Relaxed surfaces of TmCu4Cd (F-43m)

Miller indices refer to the conventional cell with roughly a = 7.1 Å. A slab's termination, or an adsorbate's site, needn't be the most stable one. Unless it was free, the lattice is the bulk crystal's, which may come from another functional.

A (100) slab (4 Cd, 16 Cu and 4 Tm atoms), relaxed in r2SCAN with the first 9 atoms held:
24
Lattice="5.0153 0 0 0 5.0153 0 0 0 28.6033" pbc="T T F"
Cu 0 1.248 12.079
Cu 0 3.768 12.079
Cd 2.508 0 12.97
Cu 1.26 2.508 13.861
Cu 3.755 2.508 13.861
Tm 0 0 14.743
Cu 2.508 1.26 15.625
Cu 2.508 3.755 15.625
Cd 0 2.508 16.516
Tm 0 0 7.803
Cu 2.508 1.28 8.551
Cu 2.508 3.736 8.551
Cd 0 2.508 9.415
Cu 1.244 0 10.314
Cu 3.771 0 10.314
Tm 2.508 2.508 11.206
Cu 1.248 0 17.4
Cu 3.768 0 17.4
Tm 2.508 2.508 18.29
Cu 0 1.219 19.176
Cu 0 3.796 19.176
Cd 2.508 0 20.218
Cu 1.3 2.508 20.771
Cu 3.716 2.508 20.771

A (311) slab (5 Cd, 20 Cu and 5 Tm atoms), relaxed in r2SCAN with the first 11 atoms held:
30
Lattice="5.0153 0 0 -2.5077 8.317 0 0 0 25.1921" pbc="T T F"
Cu 1.26 2.644 10.863
Cu 3.755 2.644 10.863
Cu 0 6.801 10.853
Cd 2.508 5.293 11.126
Cu 2.508 0.764 11.927
Tm 0 4.537 12.73
Cu 2.508 3.021 12.991
Cu -1.26 7.181 13.002
Cu 1.26 7.181 13.002
Cd 0 1.512 13.265
Cu 2.508 5.3 14.066
Cu 2.508 8.313 7.885
Tm 2.508 3.804 8.499
Cu 0 2.243 8.75
Cd 2.508 0.681 8.765
Cu -1.259 6.405 8.768
Cu 1.259 6.405 8.768
Cu 0 4.521 9.72
Tm 0 0.02 10.571
Tm 2.508 0.747 14.839
Cu 1.252 3.413 15.127
Cu 3.764 3.413 15.127
Cu 2.508 7.525 15.123
Cd 0 6.032 15.433
Cu 0 1.522 16.239
Tm 2.508 5.287 16.988
Cu -1.212 7.969 17.15
Cu 1.212 7.969 17.15
Cu 0 3.767 17.181
Cd 2.508 2.178 17.494

A (111) slab (8 Cd, 32 Cu and 8 Tm atoms), relaxed in r2SCAN with the first 22 atoms held:
48
Lattice="5.0153 0 0 0 8.6868 0 0 0 31.68" pbc="T T F"
Cu 2.508 1.448 12.249
Cu 0 5.791 12.249
Tm 0 2.896 12.769
Tm 2.508 7.239 12.769
Cu 1.248 0.72 14.307
Cu 3.768 0.72 14.307
Cu 2.508 2.903 14.307
Cu 1.26 5.064 14.307
Cu 3.755 5.064 14.307
Cu 0 7.246 14.307
Cd 0 2.896 15.84
Cd 2.508 7.239 15.84
Cu 0 0 16.344
Cu 2.508 4.343 16.344
Tm 2.508 1.448 16.864
Tm 0 5.791 16.864
Cu 0 1.455 18.402
Cu 1.248 3.616 18.402
Cu 3.768 3.616 18.402
Cu 2.508 5.798 18.402
Cu 1.26 7.959 18.402
Cu 3.755 7.959 18.402
Cd 2.508 1.455 7.645
Cu 0 2.72 8.189
Cu 2.508 7.389 8.25
Tm 2.508 4.401 8.667
Tm 0 8.604 8.685
Cu 0 4.354 10.136
Cu 1.267 2.177 10.216
Cu 3.749 2.177 10.216
Cu 1.238 6.478 10.18
Cu 3.777 6.478 10.18
Cu 2.508 0.002 10.284
Cd 2.508 4.343 11.72
Cd 0 8.683 11.742
Cd 2.508 1.458 19.904
Cd 0 5.779 19.903
Cu 0 2.889 20.429
Cu 2.508 7.243 20.437
Tm 0 -0.001 20.9
Tm 2.508 4.34 20.999
Cu 0 4.352 22.425
Cu 2.508 0.001 22.525
Cu 1.254 2.147 22.465
Cu 3.761 2.147 22.465
Cu 1.235 6.521 22.456
Cu 3.78 6.521 22.456
Cd 0 8.685 23.829

A (331) slab (7 Cd, 28 Cu and 7 Tm atoms), relaxed in r2SCAN with the first 16 atoms held:
42
Lattice="5.0153 0 0 2.5077 10.9307 0 0 0 26.492" pbc="T T F"
Cu 2.508 0.003 11.508
Cu 3.768 5.461 11.516
Cu 6.263 5.461 11.516
Cd 2.508 2.876 12.125
Cu 2.508 7.485 12.333
Tm 5.015 1.151 12.532
Cu 5.015 4.03 13.135
Cu 3.755 9.488 13.143
Cu 6.275 9.488 13.143
Cd 5.015 6.904 13.752
Cu 2.508 0.581 13.96
Tm 2.508 5.178 14.159
Cu 1.26 2.585 14.77
Cu 3.755 2.585 14.77
Cu 2.508 8.057 14.762
Cd 0 0 15.379
Tm 5.015 0.098 7.857
Cu 5.014 3.018 8.409
Cu 3.765 8.387 8.423
Cu 6.265 8.387 8.423
Cd 5.015 5.833 8.707
Cu 5.015 10.41 9.045
Tm 2.507 4.005 9.255
Cu 2.507 6.825 9.823
Cu 3.739 1.45 9.886
Cu 1.276 1.45 9.886
Cd 2.507 9.794 10.571
Cu 5.015 3.457 10.764
Tm 5.015 8.016 10.904
Cu 5.016 4.61 15.581
Tm 5.015 9.199 15.728
Cu 2.508 1.154 16.344
Cu 3.747 6.62 16.404
Cu 6.283 6.62 16.404
Cu 2.507 8.647 17.217
Cd 2.507 4.235 17.307
Tm 5.016 2.336 17.372
Cu 5.015 5.2 17.92
Cu 3.774 10.616 17.969
Cu 6.257 10.616 17.968
Cd 5.014 8.056 18.46
Cu 2.507 1.791 18.62

A (311) slab (10 Cd, 40 Cu and 10 Tm atoms), relaxed in r2SCAN with the first 18 atoms held:
60
Lattice="8.6868 0 0 2.8956 9.6036 0 0 0 25.9927" pbc="T T F"
Cd 5.791 0.873 11.126
Cd 7.239 5.675 11.126
Cu 1.455 2.18 11.927
Cu 2.903 6.982 11.927
Tm 5.791 3.492 12.73
Tm 7.239 8.294 12.73
Cu 3.616 1.529 12.991
Cu 7.959 1.522 13.002
Cu 8.687 3.935 13.002
Cu 5.064 6.331 12.991
Cu 9.407 6.324 13.002
Cu 10.135 8.737 13.002
Cd 2.896 4.365 13.265
Cd 4.343 9.167 13.265
Cu 5.798 0.871 14.066
Cu 7.246 5.673 14.066
Tm 1.448 2.183 14.869
Tm 2.896 6.984 14.869
Cu 1.472 4.795 7.885
Tm 4.364 1.3 8.483
Tm 5.832 6.1 8.475
Cu 3.621 4.148 8.741
Cu 7.234 1.731 8.832
Cd 1.356 2.162 8.792
Cu 7.972 4.142 8.769
Cu 8.691 6.551 8.761
Cd 2.834 7.047 8.782
Cu 5.005 8.964 8.781
Cu 9.405 8.959 8.825
Cu 5.788 3.507 9.709
Cu 7.22 8.287 9.697
Tm 1.475 4.795 10.564
Tm 2.921 9.59 10.593
Cu 2.922 0.459 10.842
Cu 5.074 7.604 10.842
Cu 3.649 2.814 10.858
Cu 7.961 2.848 10.875
Cu 4.377 5.248 10.856
Cu 9.403 7.63 10.876
Cu 3.628 0.214 15.123
Cu 7.941 0.239 15.132
Cu 4.356 2.627 15.145
Cu 5.069 5.005 15.147
Cu 9.39 5.013 15.135
Cu 5.798 7.421 15.126
Cd 7.222 3.064 15.325
Cd 8.677 7.858 15.427
Cu 2.915 4.343 16.273
Cu 4.345 9.182 16.251
Tm 5.788 0.872 17
Tm 7.24 5.677 17.003
Cu 8.712 1.323 17.233
Cu 9.43 3.681 17.231
Cu 10.181 6.142 17.156
Cu 6.485 8.52 17.179
Cu 10.871 8.462 17.158
Cu 5.069 3.711 17.267
Cd 2.804 1.766 17.516
Cd 4.256 6.581 17.511
Cu 7.233 3.057 18.094

A (531) slab (18 Cd, 72 Cu and 18 Tm atoms), relaxed in r2SCAN with the first 42 atoms held:
108
Lattice="8.6868 0 0 2.8956 17.1306 0 0 0 26.1019" pbc="T T F"
Cu 7.966 5.995 11.247
Cu 9.414 14.56 11.247
Cu 2.888 1.711 11.253
Cu 3.623 5.991 11.259
Cu 4.336 10.276 11.253
Cu 5.071 14.557 11.259
Tm 7.239 3.181 11.703
Tm 8.687 11.747 11.703
Cu 4.343 3.678 11.855
Cu 5.791 12.243 11.855
Cd 1.448 4.16 12.003
Cd 2.896 12.726 12.003
Cu 0.727 1.345 12.446
Cu 2.175 9.911 12.446
Cu 5.071 1.342 12.457
Cu 5.784 5.626 12.452
Cu 6.519 9.907 12.457
Cu 7.232 14.192 12.452
Tm 1.448 7.097 12.902
Tm 2.896 15.662 12.902
Cu 7.239 7.594 13.054
Cu 8.687 16.159 13.054
Cd 4.343 8.076 13.202
Cd 5.791 16.641 13.202
Cu 3.623 5.261 13.644
Cu 5.071 13.826 13.644
Cu 7.232 0.976 13.65
Cu 7.966 5.257 13.656
Cu 8.68 9.542 13.65
Cu 9.414 13.823 13.656
Tm 2.896 2.447 14.101
Tm 4.343 11.013 14.101
Cu 8.687 2.944 14.253
Cu 10.135 11.509 14.253
Cd 5.791 3.426 14.4
Cd 7.239 11.991 14.4
Cu 5.071 0.611 14.843
Cu 1.441 4.892 14.849
Cu 6.519 9.177 14.843
Cu 2.888 13.457 14.849
Cu 0.727 0.608 14.855
Cu 2.175 9.173 14.855
Cu 2.274 11.163 7.831
Cu 5.769 7.174 7.899
Cu 7.223 15.739 7.918
Tm 1.444 8.462 8.203
Tm 11.545 17.02 8.24
Cd 4.416 9.522 8.267
Cu 7.255 9.031 8.425
Cu 5.807 0.474 8.452
Cd 2.949 0.903 8.465
Cu 3.637 6.737 8.908
Cu 7.961 6.717 8.903
Cu 8.692 10.972 8.938
Cu 5.082 15.306 8.91
Cu 9.417 15.28 8.899
Cu 7.239 2.412 9.011
Tm 2.849 3.971 9.319
Tm 4.334 12.513 9.301
Cd 5.87 4.852 9.398
Cu 10.133 12.959 9.419
Cd 7.341 13.409 9.398
Cu 8.66 4.388 9.497
Cu 0.782 2.066 9.945
Cu 5.008 2.182 9.982
Cu 1.44 6.324 10.004
Cu 6.484 10.731 9.993
Cu 2.892 14.876 10.01
Cu 2.175 10.629 10.114
Tm 5.758 7.825 10.502
Tm 7.235 16.347 10.537
Cu 2.862 8.321 10.681
Cu 4.292 16.89 10.689
Cd 7.246 0.232 10.876
Cd 8.684 8.793 10.86
Tm 5.797 6.379 15.256
Tm 7.239 14.93 15.255
Cu 2.895 6.839 15.424
Cu 4.343 15.393 15.428
Cd 8.7 7.357 15.621
Cd 10.144 15.921 15.624
Cu 2.897 0.285 16.043
Cu 3.628 4.479 16
Cu 7.978 4.521 15.99
Cu 9.42 13.094 15.984
Cu 4.342 8.827 16.071
Cu 5.02 13.036 16.127
Tm 7.266 1.703 16.501
Tm 8.697 10.266 16.492
Cu 5.802 10.772 16.621
Cu 4.39 2.182 16.677
Cd 2.998 11.098 16.979
Cd 1.564 2.482 17.107
Cu 6.496 8.352 17.143
Cu 7.97 16.934 17.145
Cu 2.202 8.376 17.161
Cu 7.214 12.731 17.195
Cu 3.656 16.921 17.166
Cu 5.817 4.128 17.252
Tm 1.466 5.587 17.599
Tm 2.899 14.152 17.586
Cu 7.179 6.111 17.701
Cu 8.608 14.674 17.708
Cd 5.881 15.281 17.886
Cd 4.429 6.626 17.953
Cu 8.073 3.782 18.245
Cu 9.514 12.358 18.221
Cu 3.622 3.903 18.286

A (211) slab (8 Cd, 32 Cu and 8 Tm atoms), relaxed in r2SCAN with the first 18 atoms held:
48
Lattice="5.0153 0 0 0 12.285 0 0 0 26.1693" pbc="T T F"
Cu 1.248 10.747 11.28
Cu 3.768 10.747 11.28
Cd 0 1.024 12.001
Cu 2.508 2.557 11.993
Tm 0 4.095 12.001
Cu 0 8.709 12.001
Cu 1.26 6.652 12.728
Cu 3.755 6.652 12.728
Tm 2.508 0 13.448
Cu 2.508 4.614 13.448
Cd 2.508 9.214 13.448
Cu 0 10.747 13.441
Cu 1.248 2.557 14.176
Cu 3.768 2.557 14.176
Cu 0 0.519 14.896
Cd 0 5.119 14.896
Cu 2.508 6.652 14.889
Tm 0 8.19 14.896
Cd 2.508 1.077 7.675
Cu 0 2.482 7.737
Tm 2.508 4.152 7.7
Cu 2.508 8.691 7.904
Cu 1.261 6.642 8.437
Cu 3.754 6.642 8.437
Cd 0 9.149 8.899
Cu 0 4.623 9.017
Cu 2.508 10.799 9.075
Tm 0 12.267 9.127
Cu 1.263 2.592 9.854
Cu 3.753 2.592 9.854
Tm 2.508 8.209 10.544
Cu 2.508 0.523 10.563
Cd 2.508 5.118 10.577
Cu 0 6.625 10.569
Cu 1.256 10.753 15.615
Cu 3.759 10.753 15.615
Cu 0 2.54 16.303
Tm 2.508 4.139 16.333
Cd 2.508 1.013 16.357
Cu 2.508 8.689 16.397
Cu 1.228 6.678 17.049
Cu 3.787 6.678 17.049
Cu 0 4.625 17.699
Cu 2.508 10.755 17.694
Cd 0 9.131 17.762
Tm 0 12.275 17.765
Cu 1.282 2.601 18.357
Cu 3.733 2.601 18.357

A (531) slab (9 Cd, 36 Cu and 9 Tm atoms), relaxed in r2SCAN with the first 18 atoms held:
54
Lattice="8.6868 0 0 -1.4478 8.5653 0 0 0 25.6471" pbc="T T F"
Cu 1.448 6.856 11.247
Cu 2.175 2.574 11.259
Cu 6.519 2.563 11.253
Tm 4.343 6.608 11.703
Cu 4.336 3.67 11.855
Cd 4.343 0.734 12.003
Cu 7.239 0.493 12.446
Cu 2.175 4.765 12.452
Cu 6.519 4.776 12.457
Tm 1.448 0.245 12.902
Cu -0.007 5.872 13.054
Cd 0 2.937 13.202
Cu 2.896 2.696 13.644
Cu 2.175 6.979 13.656
Cu 6.519 6.968 13.65
Tm 5.791 2.447 14.101
Cu 4.336 8.075 14.253
Cd 4.343 5.139 14.4
Cu 5.966 0.377 7.805
Cu 5.176 4.528 7.814
Cu 0.646 4.505 7.878
Tm 0.088 0.013 8.18
Cd 7.236 2.762 8.171
Cu 7.265 5.684 8.364
Cu 1.41 2.467 8.9
Cu 0.729 6.743 8.901
Cu 5.095 6.766 8.867
Tm 4.312 2.195 9.293
Cd 2.909 5.008 9.307
Cu 2.896 7.841 9.419
Cu 2.207 0.378 9.998
Cu 6.533 0.37 10.102
Cu 5.775 4.659 10.088
Tm 0.035 4.373 10.501
Cu -0.004 1.439 10.665
Cd 7.254 7.095 10.839
Cu 3.62 0.597 14.843
Cu 7.964 0.61 14.849
Cu 7.202 4.921 14.836
Tm 1.448 4.662 15.246
Cu 1.465 1.713 15.425
Cd -0.042 7.348 15.608
Cu 7.914 2.812 16.037
Cu 3.671 2.751 16.133
Cu 2.954 7.172 16.117
Tm 5.757 6.863 16.513
Cu 5.756 3.923 16.609
Cd 5.89 1.092 16.839
Cu -0.693 5.02 17.125
Cu 3.554 4.974 17.119
Cu 0.043 0.77 17.155
Tm 2.915 0.474 17.559
Cu 1.422 6.026 17.625
Cd 1.322 3.23 17.869

A (310) slab (10 Cd, 40 Cu and 10 Tm atoms), relaxed in r2SCAN:
60
Lattice="7.0927 0 0 0 11.2146 0 0 0 26.5202" pbc="T T F"
Cu 2.737 3.37 7.898
Cd 5.251 2.285 8.272
Tm 3.513 7.903 8.345
Cu 4.326 5.114 8.367
Cu 4.455 10.716 8.392
Cu 2.679 1.132 8.837
Cu 6.187 6.788 8.889
Cd 1.581 5.566 9.058
Cu 0.84 2.756 9.307
Tm 0.07 11.166 9.292
Cu 0.918 8.321 9.367
Cu 6.203 4.468 9.839
Cu 2.631 10.08 9.844
Cu 4.423 0.545 10.54
Tm 3.487 3.429 10.488
Cu 4.435 6.225 10.505
Cd 5.37 8.992 10.457
Cu 6.221 2.236 11
Cu 2.712 7.874 11.06
Cu 0.873 3.931 11.541
Tm 0.062 6.708 11.545
Cd 1.786 1.103 11.576
Cu 0.896 9.529 11.58
Cu 6.253 11.209 12.113
Cu 2.689 5.619 12.165
Cu 4.449 1.705 12.712
Cd 5.335 4.493 12.694
Cu 4.445 7.281 12.728
Tm 3.572 10.089 12.726
Cu 2.673 3.36 13.259
Cu 6.219 8.976 13.261
Tm 0.025 2.247 13.794
Cu 0.899 5.055 13.792
Cd 1.789 7.843 13.826
Cu 0.902 10.631 13.809
Cu 2.707 1.127 14.407
Cu 6.236 6.717 14.355
Cd 5.332 0.019 14.944
Cu 4.443 2.807 14.94
Tm 3.608 5.628 14.975
Cu 4.42 8.406 14.979
Cu 6.258 4.462 15.46
Cu 2.674 10.1 15.52
Cu 0.876 0.577 15.98
Cu 0.889 6.111 16.016
Tm 7.034 8.907 16.032
Cd 1.824 3.344 16.063
Cu 6.178 2.256 16.677
Cu 2.656 7.868 16.681
Tm 3.617 1.17 17.228
Cu 4.464 4.015 17.153
Cu 4.386 9.58 17.214
Cd 5.128 6.77 17.463
Cu 2.641 5.548 17.631
Cu 6.225 11.204 17.683
Cu 0.909 1.62 18.128
Tm 7.059 4.433 18.176
Cu 0.78 7.222 18.153
Cd 1.705 10.051 18.248
Cu 6.284 8.966 18.622

A (110) slab (5 Cd, 20 Cu and 5 Tm atoms), relaxed in r2SCAN:
30
Lattice="5.0153 0 0 0 7.0927 0 0 0 27.8508" pbc="T T F"
Cu 0 2.802 7.88
Cd 0 5.44 8.761
Tm 2.508 3.571 8.94
Cu 1.249 0.866 8.957
Cu 3.766 0.866 8.957
Cu 2.508 6.175 10.078
Cu 0 2.64 10.229
Cd 2.508 1.749 11.434
Cu 1.26 4.407 11.42
Cu 3.756 4.407 11.42
Tm 0 7.025 11.4
Cu 0 2.657 12.673
Cu 2.508 6.207 12.662
Cu 1.249 0.855 13.925
Cu 3.766 0.855 13.925
Tm 2.508 3.529 13.925
Cd 0 5.303 13.925
Cu 0 2.657 15.178
Cu 2.508 6.207 15.189
Cd 2.508 1.749 16.417
Cu 1.26 4.407 16.431
Cu 3.756 4.407 16.431
Tm 0 7.025 16.451
Cu 0 2.64 17.621
Cu 2.508 6.175 17.773
Cu 1.249 0.866 18.894
Cu 3.766 0.866 18.894
Tm 2.508 3.571 18.911
Cd 0 5.44 19.09
Cu 0 2.802 19.97

A (221) slab (9 Cd, 36 Cu and 9 Tm atoms), relaxed in r2SCAN with the first 21 atoms held:
54
Lattice="5.0153 0 0 0 15.046 0 0 0 25.6421" pbc="T T F"
Cd 2.508 10.031 10.899
Cu 1.26 1.668 11.196
Cu 3.755 1.668 11.196
Tm 0 8.359 11.49
Cu 0 3.768 11.79
Cu 0 11.287 11.779
Cd 0 14.21 12.082
Cu 1.248 5.847 12.378
Cu 3.768 5.847 12.378
Tm 2.508 12.538 12.673
Cu 2.508 0.42 12.961
Cu 2.508 7.947 12.972
Cd 2.508 3.344 13.264
Cu 1.26 10.027 13.561
Cu 3.755 10.027 13.561
Tm 0 1.672 13.855
Cu 0 4.599 14.143
Cu 0 12.127 14.155
Cd 0 7.523 14.446
Cu 1.248 14.206 14.743
Cu 3.768 14.206 14.743
Cu 1.284 4.123 7.857
Cu 3.731 4.123 7.857
Tm 2.508 10.961 8.087
Cu 2.508 6.257 8.337
Cd 2.508 1.683 8.394
Cu 2.508 13.93 8.362
Cu 1.263 8.432 8.892
Cu 3.753 8.432 8.892
Tm 0 14.989 9.113
Cu 0 2.826 9.412
Cd 0 5.985 9.428
Cu 0 10.486 9.374
Cu 1.236 12.529 9.995
Cu 3.779 12.529 9.995
Tm 2.508 4.19 10.316
Cu 2.508 7.118 10.603
Cu 2.508 14.629 10.666
Tm 2.508 5.832 14.982
Cu 2.508 1.248 15.312
Cu 2.508 8.76 15.284
Cd 2.508 11.715 15.683
Cu 1.243 3.34 15.926
Cu 3.773 3.34 15.926
Tm 0 10.052 16.21
Cu 0 5.435 16.524
Cu 0 13.023 16.489
Cd 0 0.979 16.939
Cu 1.262 7.475 17.061
Cu 3.754 7.475 17.061
Tm 2.508 14.231 17.304
Cu 2.508 9.615 17.495
Cu 2.508 2.027 17.558
Cd 2.508 4.978 17.81

A (211) slab (16 Cd, 64 Cu and 16 Tm atoms), relaxed in r2SCAN with the first 28 atoms held:
96
Lattice="5.0153 0 0 0 24.57 0 0 0 26.8824" pbc="T T F"
Cu 1.26 2.557 11.993
Cu 3.755 2.557 11.993
Cu 1.26 14.842 11.993
Cu 3.755 14.842 11.993
Cu 2.508 0.519 12.714
Cd 2.508 5.119 12.714
Cu 0 6.652 12.707
Tm 2.508 8.19 12.714
Cu 2.508 12.804 12.714
Cd 2.508 17.404 12.714
Cu 0 18.937 12.707
Tm 2.508 20.475 12.714
Cu 1.248 10.747 13.441
Cu 3.768 10.747 13.441
Cu 1.248 23.032 13.441
Cu 3.768 23.032 13.441
Cd 0 1.024 14.162
Cu 2.508 2.557 14.154
Tm 0 4.095 14.162
Cu 0 8.709 14.162
Cd 0 13.309 14.162
Cu 2.508 14.842 14.154
Tm 0 16.38 14.162
Cu 0 20.994 14.162
Cu 1.26 6.652 14.889
Cu 3.755 6.652 14.889
Cu 1.26 18.937 14.889
Cu 3.755 18.937 14.889
Cu 1.266 2.659 7.819
Cu 3.749 2.659 7.819
Cd 0 5.116 8.198
Cu 2.508 6.596 8.425
Tm 0 8.232 8.408
Cd 0 17.454 8.391
Tm 0 20.537 8.414
Cu 0 0.521 8.508
Cu 2.508 18.866 8.45
Cu 0 12.783 8.615
Cu 1.239 23.03 9.143
Cu 3.776 23.03 9.143
Cu 1.246 10.734 9.15
Cu 3.769 10.734 9.15
Cd 2.508 0.925 9.57
Cd 2.508 13.244 9.601
Cu 2.508 8.713 9.728
Cu 2.508 21.007 9.724
Tm 2.508 4.118 9.85
Cu 0 14.89 9.783
Tm 2.508 16.365 9.842
Cu 0 2.579 9.863
Cu 1.234 6.676 10.543
Cu 3.781 6.676 10.543
Cu 1.245 18.974 10.567
Cu 3.77 18.974 10.567
Tm 0 0 11.274
Cu 0 4.626 11.3
Cd 0 9.207 11.282
Cu 2.508 10.717 11.283
Tm 0 12.307 11.258
Cu 0 16.899 11.274
Cd 0 21.502 11.289
Cu 2.508 23.024 11.268
Cd 2.508 21.478 15.534
Tm 2.508 0.005 15.591
Cu 2.508 4.601 15.621
Cd 2.508 9.205 15.563
Cu 0 10.76 15.603
Tm 2.508 12.278 15.608
Cu 2.508 16.893 15.614
Cu 0 23.013 15.61
Cu 1.251 2.56 16.331
Cu 3.764 2.56 16.331
Cu 1.25 14.839 16.313
Cu 3.765 14.839 16.313
Cu 2.508 6.628 17.01
Tm 0 8.245 17.037
Cu 0 0.504 17.096
Cd 0 5.106 17.074
Cu 0 12.799 17.131
Cd 0 17.419 17.07
Cu 2.508 18.895 17.088
Tm 0 20.465 17.055
Cu 1.282 10.774 17.757
Cu 3.733 10.774 17.757
Cu 1.278 23.081 17.753
Cu 3.737 23.081 17.753
Cu 2.508 21.021 18.241
Cu 0 2.552 18.414
Cu 2.508 8.719 18.397
Cu 0 14.924 18.392
Tm 2.508 16.381 18.413
Cd 2.508 0.937 18.471
Tm 2.508 4.077 18.482
Cd 2.508 13.244 18.457
Cu 1.225 6.7 19.063
Cu 3.79 6.7 19.063
